Relaxed structures from a DFT study of one W atom on free-standing monolayer 1H-WS2 with one W vacancy

They can include metastable forms and reference structures, such as a clean host or a free molecule. Learned potentials proposed many of the starting structures, and made any amorphous part.

A slab (54 S and 27 W atoms, net moment 2 μB), relaxed in r2SCAN+rVV10:
81
Lattice="14.2655 8.2362 0 -14.2655 8.2362 0 0 0 17" pbc="T T F"
S -3.171 1.83 6.936
S -0.001 1.83 6.937
S 3.169 1.83 6.937
S -7.926 4.576 6.937
S -4.756 4.576 6.937
S -1.586 4.575 6.936
S 1.584 4.575 6.937
S 4.754 4.575 6.937
S 7.924 4.575 6.936
S -12.681 7.321 6.937
S -9.511 7.321 6.937
S -6.341 7.321 6.937
S -3.171 7.321 6.937
S -0.001 7.321 6.937
S 3.169 7.321 6.936
S 6.339 7.321 6.936
S 9.509 7.321 6.936
S 12.68 7.321 6.936
S -7.926 10.066 6.937
S -4.756 10.066 6.937
S -1.586 10.066 6.937
S 1.584 10.066 6.936
S 4.754 10.066 6.936
S 7.924 10.066 6.936
S -3.171 12.811 6.937
S -0.001 12.812 6.937
S 3.169 12.812 6.936
W -0.001 -0.001 8.5
W -4.756 2.745 8.5
W -1.586 2.745 8.5
W 1.584 2.745 8.5
W 4.754 2.745 8.5
W -9.511 5.49 8.5
W -6.341 5.491 8.5
W -3.171 5.49 8.5
W -0.001 5.49 8.5
W 3.169 5.491 8.5
W 6.339 5.491 8.5
W 9.509 5.49 8.5
W -11.096 8.236 8.5
W -7.926 8.236 8.5
W -4.756 8.236 8.5
W -1.586 8.236 8.5
W 1.584 8.236 8.5
W 4.754 8.236 8.5
W 7.924 8.236 8.5
W 11.094 8.236 8.5
W -6.341 10.981 8.5
W -3.171 10.981 8.5
W -0.001 10.981 8.5
W 3.169 10.981 8.5
W 6.339 10.981 8.5
W -1.586 13.727 8.5
W 1.584 13.727 8.5
S -3.171 1.83 10.063
S -0.001 1.83 10.063
S 3.169 1.83 10.064
S -7.926 4.575 10.063
S -4.756 4.575 10.063
S -1.586 4.575 10.063
S 1.584 4.575 10.063
S 4.754 4.576 10.063
S 7.924 4.576 10.063
S -12.681 7.321 10.064
S -9.511 7.321 10.063
S -6.341 7.321 10.064
S -3.171 7.321 10.064
S -0.001 7.321 10.063
S 3.169 7.321 10.063
S 6.339 7.321 10.063
S 9.509 7.321 10.063
S 12.679 7.321 10.063
S -7.926 10.066 10.063
S -4.756 10.066 10.063
S -1.586 10.066 10.064
S 1.584 10.066 10.063
S 4.754 10.066 10.063
S 7.924 10.066 10.063
S -3.171 12.812 10.063
S -0.001 12.811 10.063
S 3.169 12.811 10.064
